Relaxed structures: P6/mmm YGa2(10-11) on Pm-3m ScPt3(110)

2 cells of YGa2(10-11) on 2 of ScPt3(110), with [1-210] along [001]; the film is strained by +2.8% and −4.6% in the plane and +1.1% along its normal. The learned potential PET-MAD placed the film on the substrate, for up to three pairs of terminations. DFT then relaxed up to 6 Å on each side of the interface, with the rest of the substrate held and the rest of the film rigid, and the same atoms of each slab alone.

The interface (20 Ga, 30 Pt, 10 Sc and 10 Y atoms), relaxed in r2SCAN+rVV10:
70
Lattice="3.9734 0 0 0 11.2386 0 0 0 40.32" pbc="T T F"
Sc 3.972 2.812 7.206
Sc 3.972 8.431 7.206
Pt 0.002 5.617 7.303
Pt 0.002 11.236 7.303
Pt 1.986 1.426 8.423
Pt 1.986 4.194 8.423
Pt 1.986 7.045 8.423
Pt 1.986 9.813 8.423
Sc 3.97 0.001 9.943
Pt 0.001 2.813 9.888
Sc 3.97 5.62 9.943
Pt 0.001 8.432 9.888
Pt 1.986 1.41 11.323
Pt 1.987 4.209 11.324
Pt 1.986 7.03 11.323
Pt 1.987 9.829 11.324
Pt 0 0 12.711
Sc 0 2.81 12.711
Pt 0 5.619 12.711
Sc 0 8.429 12.711
Pt 1.987 1.405 14.116
Pt 1.987 4.215 14.116
Pt 1.987 7.024 14.116
Pt 1.987 9.834 14.116
Pt 0.001 2.811 15.491
Sc 0.001 5.628 15.514
Pt 0.001 8.435 15.54
Sc 0.001 11.218 15.534
Pt 1.988 1.384 16.871
Pt 1.988 4.22 16.933
Pt 1.988 7.033 16.925
Pt 1.988 9.826 16.988
Sc 0.002 2.814 18.194
Pt 0.002 5.586 18.34
Pt 0.002 0.005 18.355
Sc 0.002 8.456 18.364
Pt 1.989 1.477 19.625
Pt 1.989 6.975 19.642
Pt 1.99 4.224 19.805
Pt 1.99 9.934 19.869
Ga 0.005 2.646 20.993
Y 0.004 5.855 21.411
Ga 0.005 9.662 21.586
Ga 1.992 8.11 21.762
Y 1.993 0.599 22.165
Ga 1.992 3.6 22.327
Ga 1.994 5.532 23.866
Ga 0.007 10.751 24.061
Y 0.007 2.893 24.494
Y 1.995 8.544 24.679
Ga 1.994 0.414 25.113
Ga 0.007 5.987 25.108
Ga 1.994 2.071 26.839
Ga 0.007 7.69 26.839
Y 1.994 5.303 27.31
Y 0.008 10.923 27.31
Ga 0.007 2.92 27.786
Ga 1.994 8.54 27.786
Ga 0.005 4.453 29.614
Ga 1.992 10.073 29.614
Y 1.995 2.081 30.012
Y 0.008 7.7 30.012
Ga 1.993 5.437 30.485
Ga 0.006 11.056 30.485
Ga 0.009 1.321 32.46
Ga 1.995 6.94 32.46
Y 0.007 4.612 32.715
Y 1.994 10.231 32.715
Ga 1.995 2.533 33.142
Ga 0.008 8.152 33.142

The strained slab of P6/mmm YGa2(10-11) alone (20 Ga and 10 Y atoms), relaxed in r2SCAN+rVV10:
30
Lattice="3.9734 0 0 0 11.2386 0 0 0 25.6" pbc="T T F"
Ga 0.019 2.47 6.953
Ga 2.006 8.091 6.953
Y 2.006 0.378 7.385
Y 0.019 5.998 7.386
Ga 2.006 3.617 7.679
Ga 0.019 9.236 7.679
Ga 2.006 5.205 9.576
Ga 0.02 10.825 9.576
Y 0.02 2.893 10.078
Y 2.006 8.512 10.078
Ga 2.006 0.459 10.531
Ga 0.019 6.079 10.531
Ga 2.007 2.055 12.328
Ga 0.02 7.674 12.328
Y 2.007 5.288 12.8
Y 0.021 10.907 12.8
Ga 0.02 2.904 13.275
Ga 2.007 8.524 13.275
Ga 0.018 4.438 15.104
Ga 2.005 10.057 15.104
Y 2.008 2.065 15.502
Y 0.021 7.684 15.502
Ga 2.006 5.421 15.975
Ga 0.019 11.04 15.975
Ga 0.022 1.305 17.949
Ga 2.008 6.924 17.949
Y 0.02 4.596 18.205
Y 2.007 10.215 18.205
Ga 2.008 2.517 18.632
Ga 0.021 8.136 18.632

The interface (20 Ga, 30 Pt, 10 Sc and 10 Y atoms), relaxed in r2SCAN+rVV10:
70
Lattice="3.9734 0 0 0 11.2386 0 0 0 40.32" pbc="T T F"
Pt 1.988 1.384 7.108
Pt 1.989 4.247 7.11
Pt 1.988 7.003 7.108
Pt 1.989 9.866 7.11
Sc 0.003 0.007 8.351
Pt 0.003 2.816 8.419
Sc 0.003 5.627 8.351
Pt 0.003 8.435 8.419
Pt 1.988 1.41 9.829
Pt 1.987 4.213 9.831
Pt 1.988 7.03 9.829
Pt 1.987 9.833 9.831
Pt 0.001 0.003 11.201
Sc 0.002 2.811 11.199
Pt 0.001 5.622 11.201
Sc 0.002 8.431 11.199
Pt 1.987 1.405 12.584
Pt 1.987 4.215 12.584
Pt 1.987 7.024 12.584
Pt 1.987 9.834 12.584
Sc 0 0 13.989
Pt 0 2.81 13.989
Sc 0 5.619 13.989
Pt 0 8.429 13.989
Pt 1.987 1.399 15.374
Pt 1.987 4.225 15.372
Pt 1.987 7.014 15.368
Pt 1.987 9.838 15.391
Pt 0 0.004 16.779
Sc 0 2.804 16.776
Pt 0 5.628 16.794
Sc 0 8.419 16.759
Pt 1.987 1.408 18.246
Pt 1.987 4.186 18.22
Pt 1.987 7.014 18.238
Pt 1.987 9.853 18.239
Sc 0.001 0.038 19.47
Sc 0 5.578 19.476
Pt 0.001 2.778 19.644
Pt 0 8.383 19.587
Ga 1.988 9.632 20.923
Y 1.988 1.821 21.646
Ga 0.001 3.961 21.816
Ga 1.988 5.235 22.244
Y 0.002 7.547 22.18
Ga 0.001 10.617 22.267
Ga 0.002 1.152 24.028
Ga 1.988 6.593 24.298
Y 1.988 9.92 24.571
Y 0.002 4.321 24.744
Ga 1.989 1.8 25.186
Ga 0.002 7.543 25.187
Ga 1.988 3.514 26.94
Ga 0.002 9.133 26.94
Y 0.002 1.128 27.412
Y 1.989 6.747 27.412
Ga 0.001 4.364 27.887
Ga 1.988 9.983 27.887
Ga 1.987 0.278 29.716
Ga 0 5.897 29.716
Y 1.989 3.525 30.114
Y 0.002 9.144 30.114
Ga 0 1.261 30.587
Ga 1.987 6.88 30.587
Ga 0.003 2.765 32.562
Ga 1.99 8.384 32.562
Y 1.988 0.436 32.817
Y 0.001 6.056 32.817
Ga 1.989 3.976 33.244
Ga 0.002 9.596 33.244
